Relaxed structures from a DFT study of the aqueous equilibrium [CoCl(H2O)5]²⁺ ⇌ [CoCl(OH)(H2O)4]⁺ + H⁺

They can include metastable forms and fragments. Learned potentials proposed many of the starting structures.

A dissolved species (1 Cl, 1 Co, 10 H and 5 O atoms, charge +2, singlet), relaxed in B3LYP-D4 in a continuum of water:
17
pbc="F F F"
Co 0.034 0.137 -0.152
Cl 0.755 1.352 -1.855
O -0.805 -1.15 -1.307
O -0.656 -0.918 1.351
O -1.613 1.123 -0.112
O 1.655 -0.889 -0.142
O 0.812 1.324 1.147
H 2.192 -0.776 -0.948
H -1.711 -0.882 -1.553
H -1.559 2.012 -0.51
H 0.822 2.263 0.884
H -0.069 -0.926 2.129
H 1.505 -1.849 -0.044
H -0.334 -1.307 -2.146
H -0.81 -1.851 1.117
H 1.739 1.091 1.346
H -1.958 1.245 0.793

A dissolved species (1 Cl, 1 Co, 10 H and 5 O atoms, charge +2, singlet), relaxed in B3LYP-D4 in a continuum of water:
17
pbc="F F F"
Co -0.038 0.218 0.021
Cl 0.091 2.4 -0.338
O -0.978 0.428 1.687
O 1.603 0.265 1.017
O 0.922 -0.189 -1.594
O -0.185 -1.718 0.291
O -1.748 0.149 -0.851
H 2.16 1.04 0.817
H 1.576 0.491 -1.844
H -1.923 -0.707 -1.286
H -0.272 -1.96 1.231
H -1.879 0.784 1.58
H -1.89 0.84 -1.524
H 2.168 -0.519 0.881
H 0.345 -0.303 -2.373
H -0.529 1 2.337
H 0.58 -2.217 -0.051

A dissolved species (1 Cl, 1 Co, 10 H and 5 O atoms, charge +2, singlet), relaxed in B3LYP-D4 in a continuum of water:
17
pbc="F F F"
Co -0.039 0.045 -0.223
Cl -0.194 1.08 -2.176
O -0.347 -1.695 -0.982
O 0.051 -0.833 1.527
O 0.326 1.698 0.683
O 1.841 -0.238 -0.491
O -1.937 0.19 0.031
H -1.159 -1.761 -1.518
H 0.383 -2.02 -1.542
H 0.758 -0.497 2.108
H 0.198 -1.793 1.447
H -0.375 1.957 1.312
H 0.426 2.452 0.072
H 2.211 0.306 -1.211
H 2.375 -0.037 0.302
H -2.188 0.134 0.973
H -2.331 1.014 -0.311

A dissolved species (1 Cl, 1 Co, 10 H and 5 O atoms, charge +2, singlet), relaxed in B3LYP-D4 in a continuum of water:
17
pbc="F F F"
Co -0.002 -0.207 -0.087
Cl 0.356 -2.373 -0.377
O 1.045 -0.192 1.524
O -1.589 -0.574 0.93
O 1.499 0.228 -1.203
O -1.113 -0.062 -1.651
O -0.258 1.72 0.16
H 1.265 -1.088 1.841
H 1.9 0.27 1.424
H -1.643 -1.495 1.247
H -1.667 -0.01 1.723
H 2.199 -0.45 -1.232
H 1.931 1.064 -0.947
H -0.633 -0.23 -2.484
H -1.89 -0.651 -1.655
H -1.052 2.047 -0.302
H -0.347 2.003 1.088

A dissolved species (1 Cl, 1 Co, 10 H and 5 O atoms, charge +2, singlet), relaxed in B3LYP-D4 in a continuum of water:
17
pbc="F F F"
Co 0.344 -0.109 0.062
Cl 2.506 -0.524 0.353
O 0.761 1.426 -1.012
O 0.338 0.979 1.65
O -0.124 -1.628 1.14
O 0.355 -1.207 -1.523
O -1.578 0.186 -0.21
H 0.137 2.167 -0.893
H 1.65 1.786 -0.831
H -0.163 1.811 1.563
H -0.04 0.511 2.418
H 0.534 -2.348 1.115
H -0.976 -2.025 0.879
H 0.56 -0.692 -2.325
H -0.5 -1.643 -1.696
H -1.996 0.809 0.412
H -1.809 0.5 -1.104

A dissolved species (1 Cl, 1 Co, 10 H and 5 O atoms, charge +2, quintet), relaxed in B3LYP-D4 in a continuum of water:
17
pbc="F F F"
Co 0.538 0.286 0.133
Cl 2.341 1.328 0.753
O 0.727 0.723 -1.864
O -1.167 -0.79 -0.521
O -0.024 -0.381 1.986
O -0.702 1.919 0.339
O 1.525 -1.509 -0.217
H -0.872 -0.049 2.33
H -1.878 -0.875 0.139
H -1.474 1.927 -0.255
H 0.967 -2.152 -0.69
H 0.043 1.298 -2.252
H 0.813 -0.041 -2.461
H -1.05 2.08 1.234
H -0.043 -1.348 2.097
H 1.846 -1.973 0.575
H -1.589 -0.443 -1.326

A dissolved species (1 Cl, 1 Co, 10 H and 5 O atoms, charge +2, quintet), relaxed in B3LYP-D4 in a continuum of water:
17
pbc="F F F"
Co 0.086 0.501 0.359
Cl 0.523 2.151 1.705
O -1.914 0.922 0.169
O 0.437 1.611 -1.363
O -0.368 -0.842 1.857
O 1.987 -0.245 0.24
O -0.369 -1.046 -1.017
H -2.535 0.277 0.551
H 2.139 -1.124 0.629
H 1.364 1.867 -1.514
H -1.279 -1.388 -0.97
H 0.391 -1.29 2.271
H 0.16 1.14 -2.169
H 2.381 -0.265 -0.65
H -0.986 -1.548 1.596
H 0.212 -1.825 -0.961
H -2.227 1.103 -0.735

A dissolved species (1 Cl, 1 Co, 10 H and 5 O atoms, charge +2, quintet), relaxed in B3LYP-D4 in a continuum of water:
17
pbc="F F F"
Co 0.518 0.258 0.228
Cl 2.276 1.276 0.992
O 0.833 0.705 -1.748
O -1.164 -0.8 -0.496
O -0.146 -0.422 2.046
O -0.728 1.907 0.363
O 1.497 -1.562 -0.035
H -1.028 -0.119 2.326
H -1.939 -0.776 0.093
H -1.443 1.92 -0.298
H 0.88 -2.291 -0.224
H 0.277 1.402 -2.137
H 0.808 -0.047 -2.367
H -1.164 2.028 1.225
H -0.139 -1.388 2.165
H 2.145 -1.572 -0.762
H -1.485 -0.521 -1.371

A dissolved species (1 Cl, 1 Co, 10 H and 5 O atoms, charge +2, quintet), relaxed in B3LYP-D4 in a continuum of water:
17
pbc="F F F"
Co -0.192 -0.344 -0.483
Cl -0.739 -1.454 -2.27
O 1.828 -0.33 -0.814
O 0.022 -2.041 0.697
O -2.106 -0.16 0.238
O 0.314 0.674 1.304
O -0.381 1.519 -1.351
H 2.237 0.532 -1.007
H 2.374 -0.744 -0.122
H 0.78 -2.613 0.48
H 0.12 -1.823 1.641
H -2.264 -0.508 1.133
H -2.499 0.73 0.216
H 1.13 1.202 1.253
H -0.374 1.278 1.635
H -0.658 2.223 -0.739
H 0.408 1.858 -1.811

A dissolved species (1 Cl, 1 Co, 10 H and 5 O atoms, charge +2, quintet), relaxed in B3LYP-D4 in a continuum of water:
17
pbc="F F F"
Co -0.186 -0.306 -0.513
Cl -0.674 -1.493 -2.268
O 1.844 -0.275 -0.79
O -0.012 -1.926 0.756
O -2.12 -0.072 0.13
O 0.249 0.91 1.172
O -0.342 1.506 -1.509
H 2.245 0.607 -0.889
H 2.379 -0.746 -0.127
H 0.844 -2.389 0.735
H -0.188 -1.729 1.693
H -2.36 -0.52 0.961
H -2.437 0.844 0.211
H -0.364 0.806 1.92
H 1.143 0.798 1.541
H -0.408 2.267 -0.905
H 0.388 1.717 -2.117

A dissolved species (1 Cl, 1 Co, 10 H and 5 O atoms, charge +2, quintet), relaxed in B3LYP-D4 in a continuum of water:
17
pbc="F F F"
Co 0.446 0.236 0.352
Cl 2.099 1.017 1.519
O 0.178 -1.466 1.47
O -1.205 -0.516 -0.726
O 1.654 -0.816 -0.969
O -1.016 1.163 1.512
O 0.36 1.773 -0.997
H 0.27 -2.309 0.991
H -0.659 -1.522 1.966
H -1.292 -0.192 -1.64
H -1.261 -1.486 -0.776
H 1.231 -1.027 -1.82
H 1.992 -1.662 -0.626
H -1.038 2.134 1.449
H -1.911 0.867 1.272
H 0.651 1.577 -1.905
H -0.498 2.226 -1.073

A dissolved species (1 Cl, 1 Co, 10 H and 5 O atoms, charge +2, quintet), relaxed in B3LYP-D4 in a continuum of water:
17
pbc="F F F"
Co 0.515 0.263 0.239
Cl 2.326 1.227 0.956
O 0.754 0.729 -1.74
O -1.18 -0.813 -0.448
O -0.092 -0.429 2.075
O -0.721 1.884 0.499
O 1.465 -1.564 -0.085
H -0.958 -0.122 2.398
H -1.907 -0.885 0.195
H -0.887 2.437 -0.285
H 0.83 -2.254 -0.348
H 0.076 1.292 -2.153
H 0.883 -0.03 -2.336
H -1.594 1.69 0.883
H -0.083 -1.395 2.189
H 2.152 -1.564 -0.775
H -1.58 -0.466 -1.265

A dissolved species with 12 outer waters (1 Cl, 1 Co, 34 H and 17 O atoms, charge +2, singlet), relaxed in B3LYP-D4 in a continuum of water:
53
pbc="F F F"
Co 0.359 0.229 -1.288
Cl 0.734 0.721 -3.465
O -0.984 -1.049 -1.835
O -0.057 -0.188 0.542
O -1.009 1.568 -1.256
O 1.692 -1.168 -1.258
O 1.717 1.465 -0.719
H 2.34 -1.152 -2.022
H -1.785 -1.057 -1.208
H -0.715 2.513 -1.418
H 1.392 2.21 -0.134
H 0.614 0.052 1.236
H 1.292 -2.08 -1.237
H -1.319 -0.805 -2.714
H -0.29 -1.143 0.714
H 2.423 1.001 -0.194
H -1.525 1.566 -0.4
O 3.484 0.014 0.71
H 4.447 0.11 0.633
H 3.253 -0.794 0.218
O 0.649 -3.65 -1.089
H 0.193 -3.949 -1.892
H 1.293 -4.347 -0.885
O -0.882 -2.678 1.015
H -0.446 -3.147 0.268
H -1.761 -2.388 0.689
O 0.956 3.508 0.82
H 0.424 3.141 1.571
H 1.699 3.983 1.22
O -0.344 4.114 -1.503
H 0.303 4.302 -2.2
H 0.171 4.111 -0.663
O -5.437 -1.522 -1.049
H -6.037 -1.919 -0.398
H -5.895 -0.718 -1.341
O 1.515 0.213 2.667
H 2.373 0.162 2.196
H 1.312 -0.703 2.987
O -2.468 1.483 0.991
H -3.173 2.144 1.062
H -1.819 1.696 1.706
O 0.732 -2.331 3.281
H 0.086 -2.499 2.561
H 0.234 -2.452 4.104
O -0.434 2.167 2.733
H -0.596 2.55 3.609
H 0.257 1.475 2.857
O -2.911 -1.1 -0.087
H -2.864 -0.233 0.373
H -3.84 -1.21 -0.405
O 3.404 -1.096 -3.278
H 2.974 -0.392 -3.796
H 4.267 -0.729 -3.027

A dissolved species (1 Cl, 1 Co, 9 H and 5 O atoms, charge +1, singlet), relaxed in B3LYP-D4 in a continuum of water:
16
pbc="F F F"
Co -0.016 0.151 -0.099
Cl 0.76 1.849 -1.316
O -1.734 0.808 -0.051
O 0.398 1.065 1.555
O -0.464 -0.889 -1.668
O -0.642 -1.358 1.009
O 1.776 -0.717 -0.1
H -1.736 1.68 -0.476
H 1.04 1.789 1.43
H -0.419 1.495 1.871
H -1.351 -0.62 -1.97
H 0.135 -0.744 -2.422
H -0.731 -2.172 0.483
H -1.538 -1.168 1.342
H 2.493 -0.114 -0.365
H 2.029 -1.055 0.777

A dissolved species (1 Cl, 1 Co, 9 H and 5 O atoms, charge +1, singlet), relaxed in B3LYP-D4 in a continuum of water:
16
pbc="F F F"
Co 0.231 0.099 0.063
Cl 2.059 1.371 -0.076
O -1.429 -0.955 0.225
O -0.507 0.842 -1.631
O 0.789 -0.737 1.603
O -0.67 1.482 1.079
O 1.078 -1.289 -0.991
H -1.723 -1.368 -0.607
H -0.14 2.299 1.111
H 0.132 1.409 -2.097
H 1.621 -0.327 1.885
H 1.44 -1.946 -0.368
H -0.742 1.186 2.006
H 0.451 -1.775 -1.557
H -1.294 -1.688 0.852
H -1.296 1.396 -1.495

A dissolved species (1 Cl, 1 Co, 9 H and 5 O atoms, charge +1, singlet), relaxed in B3LYP-D4 in a continuum of water:
16
pbc="F F F"
Co 0.232 0.012 -0.239
Cl 1.069 1.142 -1.971
O -0.457 -0.907 1.361
O 1.321 1.088 0.958
O 1.522 -1.301 -0.321
O -0.854 -1.066 -1.426
O -1.311 1.263 -0.069
H -0.038 -1.782 1.444
H -1.418 -1.067 1.358
H 0.923 1.156 1.845
H 1.436 2.003 0.642
H 2.223 -0.998 -0.918
H -0.336 -1.872 -1.611
H -1.684 -1.372 -1.016
H -1.331 1.917 -0.79
H -1.297 1.784 0.753

A dissolved species (1 Cl, 1 Co, 9 H and 5 O atoms, charge +1, singlet), relaxed in B3LYP-D4 in a continuum of water:
16
pbc="F F F"
Co -0.083 0.137 -0.185
Cl -0.324 0.089 -2.45
O 1.836 0.026 -0.365
O 0.041 2.07 -0.182
O -0.273 -1.783 -0.117
O -1.994 0.341 0.051
O 0.171 0.231 1.656
H -0.252 -2.169 -1.012
H -0.216 -0.553 2.077
H 2.199 -0.219 0.507
H 0.262 2.35 0.726
H -2.199 0.32 1.004
H 2.142 -0.649 -0.996
H -2.514 -0.378 -0.351
H 0.762 2.403 -0.746
H 0.443 -2.216 0.383

A dissolved species (1 Cl, 1 Co, 9 H and 5 O atoms, charge +1, singlet), relaxed in B3LYP-D4 in a continuum of water:
16
pbc="F F F"
Co -0.247 -0.256 -0.025
Cl -1.165 -2.271 0.318
O 1.261 -0.723 1.201
O -1.659 0.255 -1.097
O 0.763 -0.959 -1.52
O 0.652 1.466 -0.368
O -1.18 0.463 1.512
H 1.042 -1.494 1.754
H 2.074 -0.97 0.726
H -1.382 1.044 -1.59
H 0.511 -0.508 -2.348
H 0.542 -1.899 -1.661
H 1.457 1.58 0.169
H 0.098 2.244 -0.172
H -2.04 0.797 1.194
H -0.727 1.231 1.906

A dissolved species (1 Cl, 1 Co, 9 H and 5 O atoms, charge +1, quintet), relaxed in B3LYP-D4 in a continuum of water:
16
pbc="F F F"
Co -0.161 -0.019 -0.023
Cl -0.223 -0.041 -2.306
O 1.982 -0.302 -0.21
O -0.01 2.115 -0.087
O -0.514 -2.135 -0.051
O -2.219 0.233 0.205
O 0.1 -0.048 1.77
H -0.202 -2.582 -0.855
H 0.966 -0.27 2.151
H 2.486 0.338 0.322
H 0.469 2.465 0.683
H -2.772 -0.495 -0.126
H 2.296 -0.18 -1.122
H -2.589 1.047 -0.176
H 0.46 2.458 -0.865
H -0.069 -2.586 0.686

A dissolved species (1 Cl, 1 Co, 7 H and 4 O atoms, charge +1, quintet), relaxed in B3LYP-D4 in a continuum of water:
13
pbc="F F F"
Co 0.133 0.407 -0.01
Cl 1.315 2.108 -0.805
O -0.175 -1.159 -1.24
O -1.634 1.186 -0.828
O 1.878 -0.604 0.562
O -0.568 0.369 1.642
H -1.077 -1.358 -1.546
H 0.261 -2.01 -1.057
H -1.905 2.049 -0.471
H -2.41 0.606 -0.734
H 1.732 -1.496 0.922
H 2.439 -0.145 1.21
H 0.012 0.049 2.356

A dissolved species (1 Cl, 1 Co, 7 H and 4 O atoms, charge +1, quintet), relaxed in B3LYP-D4 in a continuum of water:
13
pbc="F F F"
Co 0.297 -0.003 -0.005
Cl 1.897 0.505 1.462
O 0.634 -0.647 -1.622
O -1.656 0.227 0.405
O 0.053 -1.862 0.971
O 0.192 2.038 -0.542
H 1.546 -0.876 -1.88
H -2.067 -0.347 1.076
H -2.01 1.124 0.538
H -0.481 -2.503 0.471
H 0.886 -2.319 1.176
H -0.344 2.21 -1.336
H 1.054 2.453 -0.715

A dissolved species (1 Cl, 1 Co, 7 H and 4 O atoms, charge +1, quintet), relaxed in B3LYP-D4 in a continuum of water:
13
pbc="F F F"
Co -0.341 0.255 -0.221
Cl -1.515 2.128 -0.147
O 1.34 1.23 -0.986
O -1.932 -0.786 0.749
O 0.789 -0.14 1.393
O -0.404 -0.962 -1.533
H 1.243 1.605 -1.878
H -1.699 -1.702 0.983
H 0.553 -0.898 1.956
H 0.295 -0.924 -2.211
H -2.235 -0.38 1.579
H 1.759 -0.115 1.329
H 2.149 0.689 -1.012

A dissolved species (1 Cl, 1 Co, 9 H and 5 O atoms, charge +1, quintet), relaxed in B3LYP-D4 in a continuum of water:
16
pbc="F F F"
Co -0.111 0.425 -0.306
Cl 0.88 2.487 -0.504
O 1.35 -0.503 -1.541
O -1.384 0.485 -1.574
O 1.178 0.008 1.338
O -0.664 -1.588 0.224
O -1.436 1.043 1.245
H -0.66 -2.202 -0.53
H 2.052 0.432 1.318
H 1.761 0.112 -2.172
H -0.973 1.188 2.088
H 2.09 -0.887 -1.04
H -1.966 -0.288 -1.678
H -1.899 1.877 1.058
H 1.336 -0.942 1.471
H -1.556 -1.648 0.605

A dissolved species (1 Cl, 1 Co, 9 H and 5 O atoms, charge +1, quintet), relaxed in B3LYP-D4 in a continuum of water:
16
pbc="F F F"
Co 0.048 -0.461 -0.307
Cl 0.755 -0.838 -2.46
O 2.046 -0.488 0.375
O -0.403 -2.11 0.25
O -0.434 0.378 1.62
O -1.965 -0.005 -0.862
O 0.28 1.633 -0.643
H 2.277 0.257 0.956
H -0.861 -2.2 1.105
H -1.392 0.393 1.784
H 0.428 2.124 0.183
H -2.03 0.754 -1.466
H -0.051 -0.112 2.367
H 1.008 1.882 -1.238
H -2.406 -0.739 -1.322
H 2.701 -0.469 -0.344

A dissolved species (1 Cl, 1 Co, 7 H and 4 O atoms, charge +1, quintet), relaxed in B3LYP-D4 in a continuum of water:
13
pbc="F F F"
Co -0.241 0.191 -0.289
Cl -0.641 1.141 -2.255
O 1.362 -1.018 -0.122
O -1.27 -1.54 -0.878
O -1.28 0.422 1.152
O 1.074 1.738 0.229
H 1.228 -1.972 0.017
H 2.111 -0.748 0.436
H -1.269 -2.254 -0.216
H -2.201 -1.409 -1.124
H -1.075 1.184 1.724
H 0.686 2.63 0.236
H 1.516 1.634 1.09

A dissolved species (1 Cl, 1 Co, 9 H and 5 O atoms, charge +1, quintet), relaxed in B3LYP-D4 in a continuum of water:
16
pbc="F F F"
Co -0.129 -0.012 0.1
Cl 0.627 1.173 1.9
O -2.12 -0.031 0.724
O -0.522 -0.97 -1.387
O 1.936 -0.035 -0.568
O -0.556 1.838 -0.886
O 0.14 -1.807 1.246
H 2.031 0.175 -1.513
H -2.54 0.841 0.809
H 0.026 2.572 -0.629
H 0.173 -1.305 -1.979
H 0.35 -2.568 0.678
H 2.481 0.622 -0.104
H -0.47 1.763 -1.851
H -2.289 -0.495 1.562
H 0.861 -1.763 1.897

A dissolved species (1 Cl, 1 Co, 9 H and 5 O atoms, charge +1, quintet), relaxed in B3LYP-D4 in a continuum of water:
16
pbc="F F F"
Co 0.058 0.076 -0.033
Cl 1.725 1.243 0.983
O 1.269 -0.087 -1.796
O -0.729 1.929 -0.775
O 0.861 -1.716 0.824
O -1.198 -0.87 -0.947
O -1.228 0.209 1.639
H 2.226 -0.091 -1.63
H 1.088 -0.908 -2.283
H -0.579 2.695 -0.196
H -1.691 1.893 -0.914
H 0.736 -2.486 0.244
H 1.816 -1.678 1.002
H -2 -1.118 -0.455
H -1.481 1.113 1.893
H -0.873 -0.203 2.444

A dissolved species with 12 outer waters (1 Cl, 1 Co, 33 H and 17 O atoms, charge +1, singlet), relaxed in B3LYP-D4 in a continuum of water:
52
pbc="F F F"
Co 0.61 -0.773 0.327
Cl 2.422 -2.062 0.695
O 1.085 -0.617 -1.489
O -0.513 -2.318 -0.037
O 0.109 -0.908 2.224
O -0.98 0.293 -0.039
O 1.607 0.83 0.764
H -0.794 -0.542 2.463
H -0.726 -2.365 -1.004
H 1.919 -1.104 -1.585
H 1.982 0.765 1.687
H -0.991 0.776 -0.915
H 0.118 -1.85 2.568
H -1.198 0.996 0.628
H -0.125 -3.198 0.21
H 2.375 1.045 0.152
O -2.977 3.281 -0.774
H -2.875 4.229 -0.948
H -2.346 2.833 -1.387
O 3.527 1.688 -0.831
H 2.949 1.802 -1.623
H 4.19 1.031 -1.095
O -2.339 -0.087 -3.941
H -2.092 -0.006 -4.875
H -1.799 -0.841 -3.594
O 0.15 -3.382 3.196
H 0.191 -3.975 2.412
H -0.685 -3.602 3.637
O 1.494 1.688 -2.688
H 1.734 1.508 -3.61
H 1.338 0.788 -2.266
O -1.814 2.36 1.531
H -0.963 2.857 1.584
H -2.305 2.76 0.771
O -0.779 -1.978 -2.721
H -0.411 -2.687 -3.27
H 0.005 -1.428 -2.412
O -1.245 1.756 -2.257
H -1.641 1.159 -2.941
H -0.315 1.914 -2.537
O -2.204 0.119 3.035
H -2.2 0.979 2.551
H -2.976 -0.36 2.695
O 0.326 -4.751 0.782
H -0.257 -5.497 0.569
H 1.22 -5.037 0.533
O 2.236 0.52 3.343
H 1.42 -0.023 3.319
H 2.001 1.311 3.854
O 0.703 3.438 1.464
H 0.804 4.074 0.74
H 1.04 2.59 1.106

A dissolved species with 12 outer waters (1 Cl, 1 Co, 33 H and 17 O atoms, charge +1, quintet), relaxed in B3LYP-D4 in a continuum of water:
52
pbc="F F F"
Co -0.237 0.574 -1.094
Cl 1.552 2.02 -1.775
O 0.769 -1.187 -1.897
O -1.231 0.661 -2.574
O 0.853 0.131 0.671
O -1.638 -0.689 -0.146
O -1.165 2.184 -0.157
H -1.591 -1.625 -0.439
H 1.832 0.286 0.578
H 1.109 -0.939 -2.794
H -0.664 2.709 0.522
H 1.562 -1.51 -1.399
H -1.953 -0.017 -2.735
H -2.045 1.967 0.241
H 0.773 -0.836 0.908
H -1.752 -0.66 0.834
O 2.951 -2.088 -0.523
H 3.356 -1.234 -0.244
H 3.635 -2.58 -1
O -2.181 -0.241 2.49
H -1.408 0.228 2.888
H -2.469 -0.903 3.136
O -1.338 -2.931 -1.678
H -1.13 -3.852 -1.459
H -0.479 -2.488 -1.874
O -3.183 -1.156 -2.904
H -3.803 -0.83 -2.208
H -2.712 -1.914 -2.503
O 3.492 0.471 0.26
H 3.382 1.136 -0.443
H 4.005 0.904 0.988
O 0.068 3.603 1.788
H 0.976 3.863 1.567
H 0.162 2.846 2.412
O 0.875 -2.497 1.232
H 1.693 -2.6 0.696
H 1.143 -2.686 2.144
O 4.823 1.664 2.317
H 5.777 1.487 2.337
H 4.499 1.349 3.176
O 0.083 1.177 3.085
H 0.682 0.918 3.801
H 0.465 0.792 2.258
O -3.586 1.474 0.901
H -3.236 0.884 1.61
H -4.104 2.158 1.352
O 1.722 -0.113 -4.206
H 2.609 -0.403 -4.472
H 1.868 0.716 -3.708
O -4.901 -0.036 -1.047
H -4.453 0.484 -0.339
H -5.458 -0.673 -0.575
